Relaxed surfaces of TeSe3Ga4 (Cm)

Miller indices refer to the conventional cell with roughly a = 13.3 Å, b = 7.7 Å, c = 8.5 Å, beta = 105.1°. A slab's termination, or an adsorbate's site, needn't be the most stable one. Unless it was free, the lattice is the bulk crystal's, which may come from another functional.

A (001) slab (16 Ga, 12 Se and 4 Te atoms), relaxed in r2SCAN+rVV10 with the first 16 atoms held:
32
Lattice="7.666 0 0 3.833 6.6389 0 0 0 27.6264" pbc="T T F"
Ga 0.049 0.029 10.931
Ga 3.813 0.023 10.931
Ga 1.926 3.291 10.931
Ga 5.771 3.332 10.916
Se 3.853 2.225 12.038
Se 7.677 2.221 12.055
Se 5.762 5.538 12.055
Te 9.599 5.542 12.291
Te 1.948 1.124 15.335
Se 5.782 1.132 15.571
Se 3.872 4.441 15.571
Se 7.691 4.44 15.597
Ga 7.665 2.241 16.708
Ga 3.898 2.25 16.693
Ga 5.774 5.518 16.708
Ga 9.621 5.555 16.701
Te 3.848 2.221 7.121
Se 7.682 2.224 7.37
Se 5.768 5.541 7.37
Se 9.595 5.54 7.397
Ga 0.023 0.013 8.501
Ga 5.796 3.346 8.486
Ga 9.567 3.337 8.501
Ga 7.674 6.617 8.501
Ga 3.87 2.234 19.124
Ga 7.692 2.197 19.135
Ga 5.748 5.563 19.135
Ga 9.645 5.569 19.135
Se 1.948 1.124 20.24
Se 5.781 1.121 20.257
Se 3.862 4.446 20.257
Te 7.699 4.445 20.505

A (11-1) slab (16 Ga, 12 Se and 4 Te atoms), relaxed in r2SCAN+rVV10 with the first 12 atoms held:
32
Lattice="7.666 0 0 1.9328 9.9012 0 0 0 24.2013" pbc="T T F"
Se 1.92 0.071 10.024
Se 5.744 0.083 10.012
Ga 3.841 5.784 10.14
Ga 7.688 5.799 10.174
Ga 1.926 9.651 11.528
Ga 5.771 9.662 11.57
Te 7.666 2.138 12.632
Se 7.682 6.103 12.644
Se 3.83 1.939 12.761
Te 3.848 5.903 12.769
Ga 1.899 7.666 12.926
Ga 5.798 7.659 12.942
Te 7.703 4.141 5.937
Se 3.824 4.27 6.172
Te 5.766 7.835 7.087
Ga 5.736 5.119 7.191
Ga 1.955 5.176 7.23
Se 1.933 7.712 7.312
Ga 3.828 7.797 8.832
Ga 7.703 7.794 8.838
Se 1.92 4.353 9.638
Se 5.775 4.367 9.624
Ga 1.955 1.536 14.255
Ga 5.703 1.759 14.267
Ga 3.844 9.155 15.069
Se 1.837 7.867 15.471
Se 5.846 7.857 15.483
Ga 7.672 9.596 15.643
Se 5.738 3.505 15.934
Se 1.965 2.919 16.231
Ga 7.366 1.68 16.826
Ga 4.189 1.673 16.89

A (111) slab (24 Ga, 18 Se and 6 Te atoms), relaxed in r2SCAN+rVV10 with the first 16 atoms held:
48
Lattice="7.666 0 0 1.9328 11.2769 0 0 0 28.0814" pbc="T T F"
Te 1.948 9.29 11.96
Se 5.782 9.456 12.128
Se 5.762 3.876 12.921
Ga 3.882 2.283 12.972
Ga 7.646 2.287 12.968
Te 1.933 4.045 13.087
Ga 3.898 9.506 13.711
Ga 7.665 9.523 13.715
Se 3.872 7.186 14.535
Se 7.691 7.206 14.553
Ga 5.759 0.045 15.346
Se 3.844 1.596 15.339
Se 7.686 1.582 15.33
Ga 1.938 0.006 15.366
Ga 1.955 7.245 16.121
Ga 5.774 7.275 16.099
Te 5.792 6.85 6.584
Se 1.9 6.7 6.805
Te 3.845 3.052 7.158
Se 7.687 3.125 7.412
Ga 7.71 5.626 7.74
Ga 3.812 5.7 7.699
Ga 1.918 2.792 8.912
Ga 5.781 2.765 8.894
Se 1.937 0.447 9.694
Se 5.76 0.419 9.672
Se 3.876 6.069 10.194
Se 7.653 6.057 10.215
Ga 5.757 4.525 10.532
Ga 1.94 4.598 10.508
Ga 7.673 0.569 11.221
Ga 3.857 0.536 11.255
Te 5.809 4.664 16.669
Se 1.902 4.836 16.82
Ga 2.017 9.018 17.817
Ga 5.713 9.027 17.812
Se 3.861 10.622 17.786
Te 7.704 10.758 17.961
Ga 3.805 4.773 18.316
Ga 7.729 4.97 18.412
Ga 7.697 7.07 19.628
Se 3.821 2.75 19.658
Se 7.721 3.198 20.048
Ga 3.855 6.518 20.094
Se 2.032 8.296 20.233
Se 5.689 8.284 20.223
Ga 5.481 4.357 20.839
Ga 2.252 4.363 20.908

A (421) slab (40 Ga, 30 Se and 10 Te atoms), relaxed in r2SCAN+rVV10 with the first 32 atoms held:
80
Lattice="12.6506 0 0 1.2658 14.7547 0 0 0 25.5475" pbc="T T F"
Se 5.917 3.367 10.599
Se 12.872 10.735 10.592
Ga 12.49 5.122 11.429
Ga 7.973 4.379 11.5
Ga 2.307 11.758 11.483
Ga 6.815 12.544 11.463
Te 2.868 1.263 11.604
Se 11.843 2.749 11.594
Se 10.001 8.482 11.718
Te 6.318 9.972 11.706
Ga 5.134 2.158 12.598
Ga 9.57 2.901 12.579
Ga 12.077 9.498 12.569
Ga 3.864 10.261 12.607
Se 8.963 0.497 12.715
Se 3.27 7.872 12.713
Se 7.075 6.245 12.829
Se 1.386 13.632 12.837
Ga 6.693 0.632 13.666
Ga 9.16 7.268 13.72
Ga 1.018 8.054 13.701
Ga 3.442 14.644 13.737
Te 10.987 11.528 13.842
Se 7.312 13.014 13.831
Te 0.521 5.482 13.943
Se 4.204 3.992 13.955
Ga 6.281 5.008 14.806
Ga 10.718 5.772 14.844
Ga 13.254 12.423 14.836
Ga 5.039 13.165 14.816
Se 10.123 3.382 14.95
Se 4.432 10.762 14.952
Te 1.816 10.186 6.894
Se 7.43 2.699 7.128
Se 12.01 3.56 7.468
Se 6.205 10.971 7.463
Se 4.977 0.154 8.313
Se 11.966 7.569 8.338
Ga 3.733 10.95 8.361
Ga 9.192 3.431 8.459
Ga 12.935 5.393 8.48
Ga 7.236 12.749 8.486
Ga 1.279 8.97 9.123
Ga 6.929 1.54 9.159
Te 12.166 14.4 9.172
Te 8.61 5.849 9.347
Se 5.003 7.027 9.309
Ga 11.009 2.182 9.366
Ga 5.115 9.357 9.454
Se 3.095 13.022 9.489
Ga 8.583 0.096 10.239
Se 1.965 5.073 10.152
Ga 2.842 7.461 10.245
Se 8.926 12.471 10.164
Ga 10.871 6.615 10.381
Ga 5.163 13.95 10.356
Se 1.158 1.87 14.995
Se 8.065 9.221 14.96
Ga 3.491 2.364 15.586
Ga 10.339 9.791 15.629
Ga 7.86 3.523 15.942
Ga 2.14 10.873 15.932
Se 1.661 8.454 16.079
Te 7.522 0.905 16.215
Se 12.373 14.132 16.382
Te 5.139 6.755 16.503
Ga 0.646 0.156 16.553
Ga 7.516 7.575 16.58
Ga 11.943 8.367 16.564
Ga 4.98 0.925 16.673
Se 11.477 6.058 17.288
Se 5.78 13.344 17.262
Ga 9.123 6.094 17.609
Ga 3.446 13.426 17.69
Se 4.004 2.81 17.973
Se 10.969 10.196 17.978
Se 8.217 4.072 18.33
Te 2.4 11.316 18.58
Ga 12.179 12.501 18.797
Ga 5.483 4.884 18.968

A (21-1) slab (40 Ga, 30 Se and 10 Te atoms), relaxed in r2SCAN+rVV10 with the first 31 atoms held:
80
Lattice="11.4413 0 0 1.3778 15.7175 0 0 0 25.528" pbc="T T F"
Se 4.236 0.281 10.627
Se 2.81 6.124 11.24
Ga 5.1 7.026 11.221
Se 9.211 13.978 11.232
Ga 11.521 14.9 11.197
Ga 4.923 2.519 11.396
Ga 11.373 10.404 11.432
Se 8.737 5.028 11.774
Se 3.708 12.888 11.776
Ga 3.219 3.963 12.349
Ga 9.595 11.8 12.319
Se 7.316 10.866 12.378
Te 0.717 3.156 12.483
Ga 9.42 7.241 12.619
Ga 4.384 15.13 12.601
Te 6.986 1.78 12.85
Se 1.772 9.784 12.949
Ga 1.259 0.811 13.543
Ga 7.68 8.686 13.519
Se 5.37 7.763 13.554
Se 11.788 15.627 13.562
Ga 2.46 12.022 13.718
Ga 7.531 4.189 13.754
Se 11.308 6.674 14.098
Se 6.274 14.531 14.096
Ga 5.753 5.586 14.641
Se 3.474 4.652 14.7
Ga 12.196 13.466 14.671
Te 9.695 12.659 14.805
Ga 5.579 1.026 14.941
Ga 11.984 8.916 14.923
Te 10.089 13.965 6.918
Se 10.006 9.506 6.975
Se 3.784 1.633 7.059
Se 3.866 5.934 7.129
Ga 5.419 7.293 8.135
Te 2.861 14.439 8.054
Ga 11.859 15.263 8.104
Se 7.715 6.643 8.222
Ga 4.175 3.58 8.265
Ga 10.436 11.37 8.31
Se 11.561 4.529 8.797
Ga 8.74 8.864 8.908
Se 6.482 12.476 8.947
Ga 2.491 1.054 8.989
Ga 8.776 12.879 9.111
Ga 2.407 4.889 9.162
Se 6.284 3.355 9.476
Se 1.19 11.218 9.468
Te 4.628 9.18 9.719
Se 9.876 1.188 9.751
Ga 0.653 2.441 9.86
Ga 7.067 10.36 9.901
Ga 6.835 5.575 10.319
Ga 1.801 13.421 10.303
Te 10.742 8.009 10.493
Te 4.684 11.169 15.135
Se 9.515 3.465 15.203
Ga 4.74 13.713 15.732
Ga 3.789 2.433 15.811
Ga 9.771 5.841 15.758
Se 1.433 1.668 15.893
Se 7.876 9.517 15.881
Ga 10.214 10.289 15.875
Ga 8.085 7.225 16.615
Se 2.196 8.283 16.618
Ga 3.048 15.081 16.574
Se 7.274 0.467 16.651
Ga 7.773 2.753 16.667
Ga 2.771 10.548 16.695
Se 12.221 14.338 17.115
Te 5.62 6.61 17.248
Ga 5.999 4.112 17.613
Ga 12.483 12.013 17.565
Se 4.958 14.51 18.066
Se 4.096 2.914 18.221
Te 10.083 6.571 18.308
Se 10.582 10.84 18.263
Ga 5.488 0.484 18.966
Ga 12.119 8.529 19.057

A (131) slab (40 Ga, 30 Se and 10 Te atoms), relaxed in r2SCAN+rVV10 with the first 32 atoms held:
80
Lattice="10.0881 0 0 -0.1434 17.5124 0 0 0 25.7704" pbc="T T F"
Se 0.15 7.614 10.761
Se 5.141 16.394 10.762
Se 6.144 6.919 11.142
Se 1.039 15.691 11.145
Ga 6.208 4.438 11.16
Ga 1.079 13.227 11.187
Ga 2.031 6.232 11.549
Ga 7.021 14.957 11.53
Se 3.08 1.773 11.932
Te 7.856 10.422 11.857
Ga 4.027 7.386 12.314
Se 3.963 9.85 12.33
Te 9.274 1.202 12.408
Ga 9.015 16.087 12.352
Ga 4.975 0.39 12.685
Ga 9.953 9.086 12.714
Se 0.903 4.711 13.126
Se 5.857 13.444 13.125
Se 6.889 4.009 13.508
Ga 1.826 10.267 13.524
Se 1.763 12.749 13.506
Ga 6.929 1.544 13.551
Ga 2.783 3.274 13.893
Ga 7.738 12.061 13.913
Te 3.475 16.251 14.221
Se 8.787 7.603 14.295
Ga 4.777 4.404 14.716
Ga 9.733 13.215 14.677
Se 9.669 15.68 14.693
Te 4.892 7.031 14.772
Ga 0.594 6.22 15.049
Ga 5.572 14.915 15.078
Te 5.608 5.905 6.863
Te 6.292 16.309 6.898
Se 1.414 7.735 7.098
Se 0.3 14.606 7.106
Ga 6.249 3.861 8.144
Ga 1.095 12.706 8.13
Se 4.799 1.98 8.349
Ga 3.1 6.627 8.27
Se 9.766 10.798 8.317
Ga 8.105 15.207 8.266
Se 0.547 1.133 8.656
Se 5.551 9.895 8.747
Ga 6.529 0.263 9.042
Ga 5.123 7.614 9.039
Ga 1.396 9.073 9.075
Ga -0.102 16.4 9.091
Te 2.07 4.534 9.488
Se 8.121 3.958 9.641
Te 3.207 12.848 9.61
Se 7.199 13.383 9.614
Ga 8.545 1.446 9.805
Ga 3.448 10.157 9.877
Ga 9.153 12.12 10.345
Ga 4.191 3.301 10.378
Se 1.422 1.71 15.395
Se 6.466 10.449 15.445
Ga 8.68 9.458 15.835
Ga 3.584 0.69 15.899
Se 7.74 1.128 15.889
Ga 2.527 7.435 15.922
Se 2.687 9.898 15.854
Ga 7.509 16.165 15.86
Ga 5.531 1.743 16.638
Ga 0.508 10.541 16.644
Se 4.516 13.566 16.842
Ga 1.429 3.547 16.889
Ga 6.494 12.329 16.887
Te 9.386 4.881 16.984
Se 5.664 4.143 17.13
Te 0.768 13.081 17.257
Ga 3.408 4.728 17.615
Ga 8.395 13.568 17.712
Se 4.335 0.255 18.23
Se 9.391 9.005 18.172
Se 3.004 6.929 18.302
Se 7.917 15.782 18.274
Ga 5.16 15.371 19.083
Ga 0.296 6.732 19.248

A (42-3) slab (48 Ga, 36 Se and 12 Te atoms), relaxed in r2SCAN+rVV10 with the first 36 atoms held:
96
Lattice="10.0881 0 0 -0.0247 20.2822 0 0 0 26.4838" pbc="T T F"
Ga 2.666 5.067 11.159
Se 4.081 9.424 11.212
Ga 2.677 15.253 11.19
Se 4.07 19.567 11.214
Ga 10.072 8.668 11.613
Ga 10.053 18.829 11.59
Se 8.906 6.52 11.908
Se 8.889 16.652 11.902
Te 5.011 5.801 12.099
Ga 3.414 1.449 12.222
Ga 3.427 11.569 12.233
Se 4.794 15.939 12.249
Ga 0.712 5.106 12.601
Ga 0.681 15.209 12.574
Se 9.641 13.044 12.903
Te 9.444 2.898 13.059
Ga 4.145 8.011 13.231
Ga 4.11 18.108 13.2
Se 5.55 2.182 13.253
Se 5.539 12.326 13.255
Ga 1.433 11.587 13.631
Ga 1.452 1.426 13.654
Se 0.269 9.41 13.943
Se 0.261 19.561 13.949
Te 6.455 18.841 14.14
Ga 4.896 4.327 14.274
Se 6.263 8.697 14.29
Ga 4.858 14.489 14.263
Ga 2.15 7.968 14.615
Ga 2.156 18.146 14.641
Se 1.022 5.802 14.943
Te 0.8 15.938 15.1
Ga 5.579 10.866 15.24
Ga 5.614 0.77 15.272
Se 7.008 5.084 15.295
Se 6.994 15.222 15.294
Se 8.157 10.928 6.602
Se 7.916 0.913 6.683
Se 0.858 3.622 7.022
Se 0.931 13.687 7.083
Ga 8.842 12.853 7.65
Te 8.017 17.373 7.612
Ga 8.777 2.79 7.667
Se 8.874 7.147 7.682
Te 1.505 20.113 7.97
Ga 9.19 9.47 8.228
Se 1.531 9.959 8.177
Ga 8.951 19.696 8.241
Ga 0.777 5.591 8.458
Ga 0.854 15.517 8.718
Ga 1.233 2.179 9.142
Se 2.842 6.557 9.11
Se 2.887 16.703 9.143
Ga 1.271 12.176 9.154
Se 7.483 3.675 9.479
Se 7.615 13.792 9.487
Ga 8.792 15.955 9.616
Ga 8.951 5.592 9.753
Te 3.574 13.02 10.003
Se 3.325 2.885 10.133
Ga 1.983 8.628 10.226
Ga 1.984 18.783 10.218
Ga 9.298 2.165 10.57
Te 8.073 10.029 10.577
Ga 9.371 12.328 10.614
Se 8.264 20.206 10.557
Ga 2.875 4.283 15.67
Ga 2.871 14.421 15.722
Se 1.643 12.301 15.948
Se 1.706 2.128 15.97
Ga 5.752 7.006 15.989
Ga 5.816 17.177 16.003
Se 7.638 1.384 16.428
Ga 3.581 10.877 16.649
Te 7.733 11.432 16.595
Ga 3.661 0.714 16.735
Se 2.234 18.932 16.984
Te 2.029 8.772 17.162
Ga 7.086 3.577 17.274
Ga 3.893 17.2 17.333
Ga 3.882 6.981 17.413
Ga 7.209 13.902 17.406
Se 2.871 4.891 18.05
Se 2.938 15.1 18.132
Ga 8.79 17.223 18.197
Ga 4.94 13.681 18.27
Se 6.09 17.93 18.35
Se 6.052 7.635 18.483
Ga 4.963 3.668 18.593
Se 8.972 14.771 18.619
Te 8.923 4.585 18.781
Se 4.082 11.557 18.937
Ga 7.115 0.263 18.998
Te 4.194 1.274 19.236
Ga 6.681 10.444 19.274
Ga 6.548 5.298 19.572

A (42-3) slab (72 Ga, 54 Se and 18 Te atoms), relaxed in r2SCAN+rVV10 with the first 35 atoms held:
144
Lattice="10.0881 0 0 -0.0247 20.2822 0 0 0 32.6064" pbc="T T F"
Ga 4.896 4.327 14.274
Se 6.263 8.697 14.29
Ga 4.858 14.489 14.263
Ga 2.15 7.968 14.615
Ga 2.156 18.146 14.641
Se 1.022 5.802 14.943
Te 0.8 15.938 15.1
Ga 5.579 10.866 15.24
Ga 5.614 0.77 15.272
Se 7.008 5.084 15.295
Se 6.994 15.222 15.294
Ga 2.902 4.345 15.672
Ga 2.896 14.467 15.695
Se 1.738 2.168 15.984
Se 1.73 12.319 15.99
Te 7.923 11.599 16.18
Se 7.732 1.455 16.33
Ga 6.326 7.248 16.304
Ga 6.34 17.368 16.315
Ga 3.619 0.726 16.656
Ga 3.625 10.905 16.682
Se 2.466 18.843 16.984
Te 2.268 8.696 17.141
Ga 7.048 3.624 17.281
Se 8.463 7.98 17.334
Ga 7.058 13.81 17.313
Se 8.452 18.124 17.336
Ga 4.365 7.225 17.736
Ga 4.346 17.385 17.713
Se 3.199 5.077 18.031
Se 3.182 15.209 18.024
Te 9.392 4.358 18.221
Ga 7.795 0.006 18.345
Ga 7.808 10.126 18.356
Se 9.176 14.496 18.371
Se 8.039 10.931 6.72
Se 7.701 0.963 6.871
Se 0.625 3.706 7.15
Se 0.803 13.72 7.15
Ga 8.73 12.865 7.75
Te 7.852 17.389 7.725
Ga 8.577 2.84 7.845
Se 8.689 7.156 7.865
Te 1.341 20.131 8.008
Ga 9.087 9.48 8.34
Se 1.427 9.956 8.254
Ga 8.795 19.709 8.35
Ga 0.545 5.686 8.58
Ga 0.744 15.538 8.805
Se 2.696 6.568 9.097
Se 2.805 16.709 9.136
Ga 1.088 2.197 9.188
Ga 1.18 12.193 9.197
Se 7.521 13.807 9.596
Se 7.34 3.705 9.7
Ga 8.68 15.986 9.718
Te 3.505 13.016 10.009
Se 3.209 2.895 10.13
Ga 8.844 5.596 10.07
Ga 1.907 18.774 10.224
Ga 1.926 8.622 10.291
Ga 9.188 2.147 10.661
Te 8.039 10.027 10.71
Ga 9.298 12.333 10.674
Se 8.205 20.181 10.694
Ga 2.611 5.095 11.128
Se 4.024 19.594 11.124
Se 4.058 9.431 11.196
Ga 2.7 15.271 11.209
Ga 10.051 8.635 11.74
Ga 10.037 18.801 11.689
Se 8.765 16.682 12.014
Te 4.968 5.789 12.057
Ga 3.38 1.448 12.206
Se 8.766 6.588 12.23
Se 4.802 15.94 12.218
Ga 3.423 11.57 12.252
Ga 0.679 5.141 12.643
Ga 0.642 15.253 12.578
Se 9.608 13.07 12.936
Te 9.395 2.918 13.115
Se 5.514 2.183 13.196
Ga 4.158 8.016 13.242
Se 5.539 12.325 13.209
Ga 4.097 18.139 13.161
Ga 1.442 1.428 13.682
Ga 1.437 11.603 13.669
Se 0.251 9.453 13.997
Se 0.234 19.574 13.991
Te 6.431 18.849 14.099
Ga 5.11 3.657 18.734
Ga 5.074 13.756 18.71
Se 3.922 11.597 19.003
Te 3.761 1.436 19.172
Se 9.951 0.69 19.283
Ga 8.566 6.588 19.402
Se 9.921 10.823 19.372
Ga 8.577 16.684 19.378
Ga 5.814 10.129 19.755
Ga 5.845 20.243 19.819
Se 4.647 7.955 20.039
Se 4.658 18.098 20.036
Te 0.891 17.44 20.128
Se 0.649 7.285 20.314
Ga 9.359 2.808 20.391
Ga 9.297 12.994 20.407
Ga 6.556 6.535 20.801
Ga 6.603 16.749 20.807
Se 5.458 4.334 21.045
Se 1.46 3.606 21.173
Se 1.434 13.644 21.217
Te 5.238 14.51 21.213
Ga 10.026 9.382 21.431
Ga -0.005 19.61 21.393
Ga 7.332 2.814 21.784
Ga 7.291 12.964 21.842
Ga 0.236 5.533 21.973
Ga 0.361 15.681 21.96
Se 6.177 0.653 22.132
Se 6.077 10.835 22.086
Se 2.056 20.229 22.461
Te 2.132 9.934 22.704
Ga 8.013 9.423 22.802
Ga 8.137 19.552 22.853
Se 6.791 17.47 23.147
Ga 1.568 2.182 23.223
Te 6.527 7.283 23.349
Ga 8.498 15.734 23.294
Ga 8.442 5.517 23.406
Ga 1.613 12.431 23.409
Se 7.429 3.458 24.15
Se 7.472 13.715 24.223
Ga 9.431 12.242 24.286
Ga 3.299 15.713 24.279
Se 0.62 16.465 24.294
Se 0.552 6.187 24.437
Ga 9.548 2.248 24.6
Te 3.428 3.173 24.714
Se 3.353 13.257 24.687
Ga 1.596 19.089 25.006
Se 8.574 10.154 25.061
Te 8.789 20.144 25.317
Ga 1.083 8.988 25.373
Ga 1.065 3.872 25.543

A (13-1) slab (40 Ga, 30 Se and 10 Te atoms), relaxed in r2SCAN+rVV10 with the first 32 atoms held:
80
Lattice="12.6506 0 0 2.4173 13.5767 0 0 0 25.9551" pbc="T T F"
Se 5.583 0.304 10.842
Te 12.139 1.653 10.843
Te 13.267 6.919 10.782
Se 7.169 8.269 10.78
Ga 6.375 5.938 10.881
Ga 13.864 12.694 10.92
Ga 10.812 6.34 11.531
Ga 5.73 13.173 11.491
Se 2.537 3.673 12.007
Se 10.095 10.452 11.993
Ga 1.755 1.341 12.144
Se 8.464 2.503 12.061
Ga 9.255 8.114 12.128
Se 3.364 9.286 12.054
Ga 6.19 1.778 12.744
Ga 13.764 8.576 12.764
Te 6.413 11.306 13.214
Se 12.966 12.656 13.211
Se 11.38 4.692 13.273
Te 5.285 6.041 13.274
Ga 12.172 10.326 13.312
Ga 4.593 3.505 13.351
Ga 9.11 3.984 13.923
Ga 3.959 10.728 13.962
Se 0.824 1.263 14.424
Se 8.334 8.061 14.439
Se 6.744 0.097 14.485
Se 1.61 6.891 14.493
Ga 7.552 5.729 14.575
Ga 2.401 12.502 14.559
Ga 11.987 6.166 15.176
Ga 6.91 12.963 15.195
Se 7.672 6.842 6.881
Se 2.575 13.548 6.865
Se 12.058 7.255 7.041
Se 4.42 0.45 7.065
Ga 6.352 5.27 7.904
Ga 13.903 12.032 7.966
Te 7.238 2.858 8.127
Te 8.75 10.92 8.164
Ga 4.852 13.54 8.189
Se 1.391 4.06 8.268
Ga 10.131 6.855 8.294
Se 2.049 9.806 8.289
Ga 8.439 8.47 8.714
Ga 1.052 1.803 8.755
Ga 12.496 8.703 8.902
Ga 4.871 1.836 8.964
Se 4.49 5.925 9.266
Se 12.009 12.69 9.283
Ga 3.351 3.653 9.583
Ga 10.87 10.414 9.562
Se 5.113 11.599 9.649
Se 10.269 4.796 9.668
Ga 8.009 4.204 10.329
Ga 2.861 10.992 10.356
Te 9.906 1.978 15.622
Se 3.53 3.557 15.618
Se 4.642 8.92 15.639
Te 10.974 10.496 15.725
Ga 2.919 1.168 15.777
Ga 10.399 7.917 15.792
Ga 7.324 1.859 15.993
Ga 2.241 8.619 16.043
Ga 5.789 3.547 16.485
Ga 13.401 10.329 16.609
Se 6.452 5.873 16.917
Se 14.019 12.678 16.898
Ga 5.166 10.822 16.975
Ga 10.349 4.039 17.053
Se 12.576 4.735 17.093
Se 7.406 11.467 17.112
Ga 8.712 5.728 17.63
Ga 3.609 12.541 17.66
Se 9.651 7.794 18.153
Se 6.329 1.863 18.251
Te 2.2 1.153 18.382
Te 14.016 8.576 18.572
Ga 12.018 6.54 19.295
Ga 7.268 13.418 19.261

A (10-1) slab (24 Ga, 18 Se and 6 Te atoms), relaxed in r2SCAN+rVV10 with the first 16 atoms held:
48
Lattice="7.666 0 0 0 13.7902 0 0 0 25.9341" pbc="T T F"
Se 1.918 4.058 11.08
Se 5.748 4.058 11.08
Ga 3.833 2.5 11.343
Ga 1.892 12.162 11.29
Ga 5.774 12.162 11.29
Ga 0 2.534 11.351
Te 3.833 6.871 12.868
Se 0 12.402 12.85
Se 0 6.724 13.074
Te 3.833 12.253 13.065
Ga 0 1.061 13.289
Ga 3.833 1.08 13.314
Ga 1.887 5.152 13.289
Ga 5.779 5.152 13.289
Se 1.923 1.275 14.854
Se 5.743 1.275 14.854
Se 1.992 12.402 7.093
Se 5.674 12.402 7.093
Ga 2.274 8.464 7.259
Ga 5.392 8.464 7.259
Ga 3.833 10.703 7.598
Ga 0 11.284 7.92
Te 0 7.179 8.273
Se 3.833 7.142 8.796
Te 0 1.492 8.884
Se 3.833 1.372 9.09
Ga 1.976 13.588 9.312
Ga 5.69 13.588 9.312
Ga 0 9.468 9.556
Ga 3.833 9.394 9.72
Se 1.856 9.672 11.128
Se 5.81 9.672 11.128
Ga 1.935 3.73 15.279
Ga 5.731 3.73 15.279
Ga 0 7.812 15.295
Ga 3.833 7.896 15.29
Se 1.888 9.386 15.334
Se 5.778 9.386 15.334
Se 3.833 3.936 16.823
Te 0 3.798 17.07
Ga 3.833 6.403 17.18
Ga 0 6.437 17.269
Ga 1.958 9.394 17.86
Ga 5.708 9.394 17.86
Se 1.949 7.01 18.64
Se 5.717 7.01 18.64
Se 3.833 10.587 18.571
Te 0 10.704 18.817

A (021) slab (32 Ga, 24 Se and 8 Te atoms), relaxed in r2SCAN+rVV10 with the first 26 atoms held:
64
Lattice="10.0881 0 0 4.238 11.9196 0 0 0 27.1728" pbc="T T F"
Se 12.435 11.002 10.868
Se 11.257 4.277 11.107
Se 8.333 10.237 11.104
Ga 7.159 3.451 11.332
Ga 4.227 9.441 11.335
Ga 9.12 4.449 12.36
Ga 6.221 10.385 12.366
Se 5.993 1.684 12.588
Se 3.063 7.641 12.599
Se 9.057 6.884 12.835
Te 2.098 1.03 12.942
Ga 7.888 0.179 13.052
Ga 4.944 6.13 13.097
Ga 9.842 1.139 14.129
Ga 6.939 7.11 14.075
Te 10.769 10.176 14.23
Se 3.816 4.327 14.341
Se 9.802 3.563 14.577
Se 6.875 9.522 14.58
Ga 5.696 2.767 14.808
Ga 12.866 8.696 14.805
Ga 7.69 3.711 15.839
Ga 4.739 9.694 15.833
Se 4.532 0.967 16.072
Se 11.7 6.929 16.061
Se 0.438 0.21 16.307
Ga 8.803 7.689 6.425
Te 9.639 0.033 7.042
Se 10.663 4.074 6.963
Se 7.506 9.981 7.081
Se 6.708 5.914 7.262
Ga 1.191 1.956 7.623
Ga 5.334 10.182 8.218
Ga 8.14 4.47 8.467
Se 3.131 1.716 9.01
Te 10.506 7.792 9.013
Se 7.259 2.285 9.139
Se 4.281 8.252 9.145
Ga 10.266 5.255 9.152
Ga 7.169 11.18 9.242
Ga 6.362 6.913 9.465
Ga 9.237 0.904 9.609
Ga 8.373 7.805 10.55
Ga 1.181 1.878 10.625
Te 5.065 4.945 10.751
Te 7.79 6.287 16.429
Ga 10.666 11.409 16.549
Ga 3.509 5.422 16.631
Ga 8.44 0.506 17.561
Ga 5.447 6.469 17.717
Ga 11.655 8.419 17.927
Ga 4.353 2.36 18.019
Se 8.52 2.914 18.037
Se 5.655 8.946 18.027
Te 2.199 3.713 18.146
Se 9.591 9.767 18.154
Ga 6.266 3.558 18.709
Ga 3.475 9.283 18.944
Ga 10.578 11.454 19.543
Se 6.012 5.575 19.917
Se 12.405 7.435 20.087
Te 13.102 11.582 20.131
Se 5.028 1.306 20.206
Ga 3.315 5 20.74

A (510) slab (40 Ga, 30 Se and 10 Te atoms), relaxed in r2SCAN+rVV10 with the first 32 atoms held:
80
Lattice="8.4933 0 0 1.7151 20.2096 0 0 0 25.9929" pbc="T T F"
Ga 8.248 3.692 10.798
Ga 9.089 13.749 10.846
Ga 5.902 7.521 11.418
Te 0.777 1.388 11.55
Te 4.284 5.447 11.5
Se 1.407 11.512 11.487
Ga 6.73 17.585 11.463
Se 5.368 15.536 11.564
Ga 8.248 7.27 11.996
Ga 9.084 17.395 12.029
Ga 5.902 11.109 12.619
Ga 5.03 1.019 12.654
Se 0.531 5.042 12.708
Se 1.407 15.15 12.704
Se 4.539 9.062 12.774
Se 5.368 19.159 12.777
Ga 8.248 10.962 13.231
Ga 7.374 0.809 13.279
Ga 5.015 4.645 13.896
Te 4.284 12.716 13.933
Ga 5.902 14.791 13.851
Se 9.901 18.782 13.92
Se 3.653 2.596 13.997
Te 0.777 8.658 13.983
Ga 8.248 14.54 14.428
Ga 7.369 4.455 14.462
Se 8.185 2.21 15.137
Ga 5.03 8.288 15.087
Se 9.024 12.312 15.141
Ga 5.902 18.378 15.052
Se 3.653 6.22 15.21
Se 4.539 16.332 15.207
Ga 8.67 13.141 6.675
Ga 7.992 3.19 6.786
Se 7.48 0.68 7.71
Se 8.294 10.681 7.717
Se 5.571 4.486 7.803
Se 6.42 14.482 7.86
Ga 6.541 6.518 8.423
Ga 7.419 16.523 8.388
Te 2.274 14.077 8.757
Se 1.267 4.197 8.899
Te 5.768 18.394 8.929
Ga 8.887 6.35 8.985
Ga 9.767 16.373 8.959
Se 5.076 8.282 9.069
Ga 5.772 0.101 9.42
Ga 6.58 10.172 9.431
Ga 8.818 9.937 10.036
Ga 9.729 19.996 9.974
Ga 5.892 3.8 10.169
Ga 6.725 13.898 10.246
Se 1.609 7.877 10.33
Se 5.217 11.932 10.346
Se 4.405 1.844 10.358
Se 2.431 17.89 10.377
Ga 8.259 18.151 15.631
Ga 7.38 7.997 15.702
Se 8.294 5.83 16.335
Ga 4.141 2.028 16.413
Te 9.395 15.938 16.408
Ga 4.97 12.071 16.463
Se 3.872 9.78 16.709
Te 4.532 19.889 16.78
Ga 6.505 1.748 17.003
Ga 7.347 11.852 16.997
Ga 4.325 4.996 17.218
Ga 5.204 15.073 17.204
Se 2.654 3.434 17.643
Se 7.831 9.448 17.688
Se 8.682 19.542 17.654
Ga 6.619 4.831 17.819
Se 3.554 13.502 17.759
Ga 7.484 14.844 17.821
Ga 5.577 8.781 18.07
Ga 6.465 18.74 18.069
Se 8.257 12.935 18.921
Te 7.494 2.856 19.13
Se 6.078 16.731 19.123
Te 5.119 6.717 19.381
